Relaxed structures from a DFT study of these cases:
- O in place of one Si atom in the top plane of the Mo/Si-terminated tetragonal MoSi2(110) surface
- O in place of one Si atom 2.3 Å below the Mo/Si-terminated tetragonal MoSi2(110) surface
- O in place of one Si atom 4.5 Å below the Mo/Si-terminated tetragonal MoSi2(110) surface

They can include metastable forms, forms that only their symmetry keeps from distorting, and reference structures, such as a clean host or a free molecule. Many lattices were held, and may come from another functional. Learned potentials proposed many of the starting structures, and made any amorphous part.

A slab (18 Mo, 1 O and 35 Si atoms), relaxed in rev-vdW-DF2 with the first 18 atoms held:
54
Lattice="7.8727 0 0 -3.9298 6.8142 0 0 0 24.9" pbc="T T F"
Si -0.647 1.121 5.5
Mo 1.969 1.136 5.5
Si 4.585 1.15 5.5
Mo -1.965 3.407 5.5
Si 0.651 3.421 5.5
Si 3.292 3.393 5.5
Si -3.283 5.693 5.5
Si -0.642 5.664 5.5
Mo 1.974 5.678 5.5
Mo 0 0 7.773
Si 2.616 0.014 7.773
Si -1.318 2.286 7.773
Si 1.322 2.257 7.773
Mo 3.938 2.271 7.773
Si -2.612 4.529 7.773
Mo 0.004 4.543 7.773
Si 2.62 4.557 7.773
Si 1.327 6.8 7.773
Mo 1.966 1.136 10.033
Mo -1.964 3.406 10.033
Si -3.281 5.689 10.049
Mo 1.975 5.681 10.033
Si 4.586 1.147 10.051
Si 7.223 1.126 10.053
Si 0.653 3.419 10.051
Si 3.289 3.398 10.053
Si -0.645 5.669 10.053
Si 2.616 0.007 12.331
Si -1.314 2.28 12.34
Si 1.32 2.264 12.316
Mo 3.93 2.268 12.296
Mo 0.011 4.548 12.298
Si 5.257 4.532 12.313
Si 2.627 4.55 12.333
Mo -3.924 6.806 12.307
Si 1.322 6.807 12.318
Mo -1.944 3.377 14.511
Si -0.639 1.118 14.623
Mo 1.977 1.146 14.565
Si 4.602 1.163 14.604
Si 0.651 3.415 14.618
Si 3.31 3.422 14.627
Si -0.664 5.65 14.605
Mo 1.953 5.682 14.556
Si 4.591 5.653 14.624
Si 2.841 0.185 16.767
Mo 3.937 2.335 16.765
Si 6.54 2.278 16.819
Mo -0.056 4.578 16.769
Mo -3.868 6.738 16.759
Si 5.347 0.003 16.866
Si 1.303 2.32 16.86
Si 2.547 4.536 16.868
O -1.977 5.858 17.589

A slab (18 Mo, 1 O and 35 Si atoms), relaxed in rev-vdW-DF2 with the first 18 atoms held:
54
Lattice="7.8727 0 0 -3.9298 6.8142 0 0 0 24.9" pbc="T T F"
Si -0.647 1.121 5.5
Mo 1.969 1.136 5.5
Si 4.585 1.15 5.5
Mo -1.965 3.407 5.5
Si 0.651 3.421 5.5
Si 3.292 3.393 5.5
Si -3.283 5.693 5.5
Si -0.642 5.664 5.5
Mo 1.974 5.678 5.5
Mo 0 0 7.773
Si 2.616 0.014 7.773
Si -1.318 2.286 7.773
Si 1.322 2.257 7.773
Mo 3.938 2.271 7.773
Si -2.612 4.529 7.773
Mo 0.004 4.543 7.773
Si 2.62 4.557 7.773
Si 1.327 6.8 7.773
Mo 1.967 1.136 10.033
Mo -1.965 3.407 10.033
Si 0.652 3.418 10.05
Si -3.281 5.687 10.049
Mo 1.974 5.68 10.033
Si -0.649 1.125 10.056
Si 4.588 1.148 10.051
Si 3.29 3.398 10.051
Si -0.645 5.668 10.051
Si 2.62 0.003 12.319
Si -1.315 2.283 12.345
Si 1.321 2.266 12.312
Mo 3.938 2.272 12.297
Si -2.615 4.535 12.324
Mo 0.008 4.547 12.299
Si 2.628 4.548 12.33
Si 1.32 6.807 12.316
Mo 3.944 6.804 12.307
Mo 1.986 1.147 14.53
Mo -1.933 3.377 14.542
Si -0.628 1.11 14.593
Si 4.592 1.145 14.604
Si 0.652 3.417 14.611
Si 3.317 3.427 14.626
Si -0.67 5.662 14.611
Mo 1.952 5.671 14.559
Si 4.603 5.66 14.665
Mo 3.893 2.274 16.743
Mo 0.005 0.007 16.761
Si 2.637 0.045 16.816
Si 1.362 2.211 16.786
Mo -0.057 4.554 16.826
Si 6.473 2.172 16.851
Si 2.54 4.559 16.877
Si 1.294 6.774 16.852
O -1.062 3.377 18.023

A slab (18 Mo, 1 O and 35 Si atoms), relaxed in rev-vdW-DF2 with the first 18 atoms held:
54
Lattice="7.8727 0 0 -3.9298 6.8142 0 0 0 24.9" pbc="T T F"
Si -0.647 1.121 5.5
Mo 1.969 1.136 5.5
Si 4.585 1.15 5.5
Mo -1.965 3.407 5.5
Si 0.651 3.421 5.5
Si 3.292 3.393 5.5
Si -3.283 5.693 5.5
Si -0.642 5.664 5.5
Mo 1.974 5.678 5.5
Mo 0 0 7.773
Si 2.616 0.014 7.773
Si -1.318 2.286 7.773
Si 1.322 2.257 7.773
Mo 3.938 2.271 7.773
Si -2.612 4.529 7.773
Mo 0.004 4.543 7.773
Si 2.62 4.557 7.773
Si 1.327 6.8 7.773
Mo 1.973 1.129 10.029
Mo 5.901 3.399 10.028
Si -0.647 5.672 10.032
Mo 1.984 5.68 10.028
Si 4.591 1.138 10.062
Si 7.225 1.121 10.052
Si 0.653 3.417 10.062
Si 3.292 3.393 10.052
Si -3.276 5.681 10.062
Mo 0.014 4.527 12.23
Si 1.321 2.26 12.327
Mo 3.947 2.269 12.304
Si 6.554 2.275 12.313
Si 2.63 4.552 12.313
Si -1.3 6.805 12.316
Mo 3.941 6.806 12.304
Si -2.572 4.558 12.374
Si 1.281 6.78 12.374
Si 0.604 3.502 14.486
Si -0.639 1.157 14.596
Mo 1.946 1.176 14.565
Si 4.625 1.179 14.614
Si 3.258 3.404 14.596
Mo 5.868 3.364 14.576
Mo 2.031 5.691 14.576
Si 4.544 5.673 14.614
O -0.932 6.169 15.384
Mo -0.053 4.643 16.565
Mo 0.005 0.055 16.759
Si 1.274 2.343 16.766
Mo 3.889 2.295 16.76
Si 5.279 0.014 16.858
Si 2.563 0.106 16.926
Si -1.325 2.376 16.887
Si 5.226 4.524 16.857
Si 2.546 4.608 16.886

A slab (18 Mo, 1 O and 35 Si atoms), relaxed in rev-vdW-DF2 with the first 18 atoms held:
54
Lattice="7.8727 0 0 -3.9298 6.8142 0 0 0 24.9" pbc="T T F"
Si -0.647 1.121 5.5
Mo 1.969 1.136 5.5
Si 4.585 1.15 5.5
Mo -1.965 3.407 5.5
Si 0.651 3.421 5.5
Si 3.292 3.393 5.5
Si -3.283 5.693 5.5
Si -0.642 5.664 5.5
Mo 1.974 5.678 5.5
Mo 0 0 7.773
Si 2.616 0.014 7.773
Si -1.318 2.286 7.773
Si 1.322 2.257 7.773
Mo 3.938 2.271 7.773
Si -2.612 4.529 7.773
Mo 0.004 4.543 7.773
Si 2.62 4.557 7.773
Si 1.327 6.8 7.773
Mo 1.974 1.127 10.036
Si 3.291 3.395 10.048
Mo 5.899 3.401 10.03
Si -0.646 5.668 10.04
Mo 1.984 5.681 10.032
Si -0.648 1.123 10.052
Si 4.591 1.14 10.058
Si 0.653 3.415 10.062
Si -3.279 5.687 10.056
Mo 0.017 4.506 12.236
Si 1.33 2.248 12.32
Mo 3.954 2.276 12.312
Si 6.552 2.28 12.321
Si 2.625 4.545 12.31
Si -2.597 4.558 12.333
Si -1.298 6.807 12.328
Mo 3.933 6.812 12.322
Si 1.282 6.783 12.352
Si 0.683 3.43 14.506
Mo 1.93 1.145 14.578
Si 4.547 1.125 14.6
Si 7.183 1.149 14.597
Si 3.285 3.4 14.605
Mo -1.948 3.513 14.568
Mo 1.99 5.685 14.553
Si 4.52 5.697 14.626
O -1.016 5.459 14.917
Mo -0.135 4.62 16.567
Mo 7.827 0.046 16.749
Mo 3.892 2.275 16.744
Si 1.266 2.303 16.821
Si 1.235 6.8 16.81
Si 6.505 2.357 16.879
Si 2.478 4.622 16.882
Si 2.501 0.13 17.029
Si 5.14 4.505 16.951

A slab (18 Mo, 1 O and 35 Si atoms), relaxed in rev-vdW-DF2 with the first 18 atoms held:
54
Lattice="7.8727 0 0 -3.9298 6.8142 0 0 0 24.9" pbc="T T F"
Si -0.647 1.121 5.5
Mo 1.969 1.136 5.5
Si 4.585 1.15 5.5
Mo -1.965 3.407 5.5
Si 0.651 3.421 5.5
Si 3.292 3.393 5.5
Si -3.283 5.693 5.5
Si -0.642 5.664 5.5
Mo 1.974 5.678 5.5
Mo 0 0 7.773
Si 2.616 0.014 7.773
Si -1.318 2.286 7.773
Si 1.322 2.257 7.773
Mo 3.938 2.271 7.773
Si -2.612 4.529 7.773
Mo 0.004 4.543 7.773
Si 2.62 4.557 7.773
Si 1.327 6.8 7.773
Mo 1.959 1.134 10.041
Mo -1.948 3.413 10.038
Si 0.648 3.419 10.044
Si 3.294 3.388 10.044
Si -3.28 5.688 10.04
Mo 1.981 5.651 9.981
Si 4.599 1.131 10.052
Si 7.186 1.104 10.074
Si -0.626 5.692 10.056
Mo 0.021 0.013 12.3
Si 2.54 0 12.311
Si 1.298 2.289 12.304
Mo 3.914 2.262 12.306
Si 6.528 2.253 12.301
Si 5.244 4.523 12.301
Mo 0.026 4.648 12.317
Si 2.654 4.562 12.255
O 1.005 6.621 12.607
Mo 1.861 5.746 14.428
Si 7.154 1.126 14.55
Mo 1.931 1.162 14.551
Si 4.518 1.181 14.639
Si 0.593 3.438 14.593
Si 3.237 3.419 14.591
Mo 5.848 3.409 14.552
Si -0.741 5.671 14.636
Si 4.516 5.705 14.57
Mo -0.044 4.553 16.737
Mo 3.861 6.812 16.699
Mo 3.869 2.307 16.767
Si 1.282 6.778 16.82
Si 2.528 0.056 16.88
Si 1.258 2.242 16.864
Si 6.484 2.311 16.854
Si 5.217 4.53 16.867
Si 2.548 4.588 16.856
